Relaxed structures: amorphous Si78Al16B6 oxide

A learned potential made each cell by melting and quenching, and DFT then relaxed it at 0 K.

A cell of the glass, with its volume free (Al6B2O66Si27), relaxed in r2SCAN+rVV10:
101
Lattice="11.3913 0 0 0 11.3913 0 0 0 11.3913" pbc="T T T"
O 8.468 5.701 0.075
O 9.784 3.525 0.336
O 10.171 0.338 0.511
O 5.036 10.702 0.505
O 8.956 8.23 0.63
Si 3.442 10.457 0.871
Si 6.201 0.383 0.961
Si 11.232 3.796 1.014
Al 3.572 7.31 1.216
O 3.18 8.95 1.228
O 7.684 11.235 1.33
O 2.199 6.36 1.614
Si 9.223 11.386 1.77
O 11.213 5.173 1.902
O 0.197 2.54 1.955
O 4.941 6.98 2.15
Si 8.723 8.598 2.194
O 3.214 11.351 2.229
O 5.656 0.915 2.435
O 7.105 8.688 2.396
O 9.548 9.955 2.468
Si 1.156 5.764 2.641
O 9.548 1.138 2.904
Si 6.228 7.407 2.946
O 7.269 6.16 2.988
Si 4.465 0.174 3.232
Si 10.995 1.76 3.227
O 9.27 7.438 3.204
O 1.755 4.404 3.397
B 8.463 6.398 3.615
O 0.676 0.715 3.762
O 0.741 6.738 3.886
O 4.81 10.198 4.002
O 3.796 1.193 4.337
O 10.978 2.986 4.459
O 5.913 7.843 4.491
Si 1.074 3.768 4.704
O 8.767 5.657 4.703
Al 2.008 0.854 4.798
O 4.844 4.191 4.803
O 2.133 2.65 5.243
Al 3.974 2.747 5.15
Si 5.165 9.103 5.154
O 8.439 2.309 5.494
Si 0.574 6.514 5.491
O 0.751 4.896 5.773
B 7.634 1.331 5.88
O 3.883 8.487 5.9
O 6.241 1.551 6.055
Al 9.853 3.054 6.102
O 10.551 6.947 6.106
O 2.147 11.229 6.132
O 8.109 0.075 6.216
Si 9.214 6.003 6.226
O 1.737 7.219 6.316
O 6.021 9.855 6.275
Si 5.043 4.602 6.369
O 4.033 5.847 6.626
O 9.537 4.574 6.848
Si 3.277 7.275 6.756
O 4.42 3.025 6.9
O 8.111 6.896 7.011
O 10.913 2.132 7.089
O 6.409 4.714 7.161
Si 7.164 10.541 7.162
Si 5.417 1.628 7.488
Si 2.595 0.196 7.626
O 4.153 0.637 7.626
O 7.956 9.369 7.907
O 1.788 1.438 8.234
Si 7.655 7.819 8.244
O 6.497 0.188 8.252
O 3.288 7.638 8.327
Si 0.428 2.275 8.398
O 0.926 3.803 8.618
O 2.309 10.328 8.585
O 6.2 2.463 8.698
O 6.07 7.592 8.671
Al 6.65 4.2 8.82
O 8.554 7.458 9.537
Al 7.214 1.175 9.608
O 8.194 3.878 9.562
O 8.819 0.512 9.661
O 1.721 5.998 9.723
Si 2.569 7.339 9.716
O 11.07 1.792 9.764
O 5.641 5.242 9.789
Si 0.69 4.772 9.87
O 10.524 5.236 9.896
O 11.358 10.616 9.899
Si 5.54 6.81 10.033
Si 1.519 10.144 9.986
Si 10.308 0.448 10.281
O 1.645 8.534 10.256
Si 9.208 4.556 10.6
O 3.966 7.131 10.693
O 6.419 1.378 11.127
Si 8.14 7.221 11.082
O 2.377 10.934 11.129
O 6.515 7.4 11.195
O 0.982 3.991 11.271

A cell of the glass, with its volume free (Al6B2O66Si27), relaxed in r2SCAN+rVV10:
101
Lattice="11.2384 0 0 0 11.2384 0 0 0 11.2384" pbc="T T T"
Si 9.27 1.624 0.245
Si 1.281 8.41 0.392
O 7.162 9.485 0.408
O 9.579 0.04 0.49
O 9.062 6.255 0.503
Si 4.111 4.654 0.569
O 11.055 9.068 0.668
O 5.071 5.804 1.098
Al 5.652 9.988 1.174
O 0.842 0.104 1.306
Si 10.694 10.482 1.351
O 9.372 2.379 1.653
O 10.476 4.784 1.698
B 9.491 5.757 1.696
O 2.103 8.414 1.784
O 3.487 3.899 1.868
O 4.873 8.564 1.975
O 5.984 0.108 2.187
O 0.692 2.566 2.197
Si 10.506 3.31 2.311
O 2.94 1.379 2.426
Si 1.371 1.104 2.451
Al 5.19 6.796 2.479
Si 3.375 8.426 2.769
O 9.013 6.161 2.918
O 10.228 10.326 2.914
Si 3.538 2.782 3.014
O 5.031 2.344 3.438
O 3.68 6.978 3.404
Si 5.885 0.939 3.541
O 6.529 6.688 3.494
O 3.282 9.685 3.759
O 0.987 0.426 3.888
O 10.099 3.319 3.865
Si 7.835 5.966 4.021
O 7.323 1.596 4.067
O 7.525 4.345 4.139
O 2.637 3.292 4.277
Si 10.874 10.857 4.314
O 5.296 11.197 4.693
Si 7.397 2.958 4.914
O 9.994 0.799 5.024
Si 4.259 9.999 5.049
Si 10.251 2.389 5.152
O 11.054 9.629 5.354
O 8.207 6.547 5.496
O 4.993 8.648 5.506
Si 1.893 3.495 5.693
O 0.431 2.74 5.784
O 8.846 2.922 5.939
O 6.201 2.958 6.006
O 5.088 5.372 6.011
O 1.645 5.03 6.082
O 3.221 10.613 6.123
Al 4.664 7.09 6.208
O 0.403 7.23 6.562
Si 0.08 8.801 6.724
O 2.785 2.785 6.844
O 3.067 7.143 6.823
Si 5.737 4.226 6.906
Si 1.712 6.341 7.038
Al 7.618 6.466 7.096
O 7.291 4.754 7.417
O 1.302 9.41 7.549
Si 2.506 10.481 7.542
O 5.986 7.139 7.575
Al 8.529 3.486 7.659
O 9.975 8.944 7.69
O 1.761 0.612 7.92
Si 2.134 2.138 8.186
O 7.846 2.094 8.279
O 5.027 3.787 8.272
O 8.805 6.928 8.404
O 0.758 2.87 8.513
O 9.758 4.148 8.63
O 1.57 5.957 8.62
B 9.298 8.223 8.567
O 3.634 10.147 8.628
O 6.523 9.079 9.071
Si 5.79 7.635 9.155
O 3.175 2.308 9.402
Si 7.25 1.342 9.526
O 5.644 1.47 9.497
Si 4.707 2.789 9.528
Si 10.906 3.453 9.528
O 7.893 11.095 9.484
O 4.302 7.887 9.709
O 8.915 8.622 9.891
O 6.683 6.642 10.052
Si 3.68 9.398 10.053
Si 7.576 9.684 10.135
Si 1.517 5.669 10.218
Al 8.357 6.826 10.332
O 10.343 2.238 10.439
O 0.402 4.527 10.466
O 2.141 9.211 10.532
O 2.929 5.21 10.834
O 4.937 3.58 10.905
O 7.776 1.905 10.956
O 0.973 6.951 11.038
O 4.537 10.216 11.109
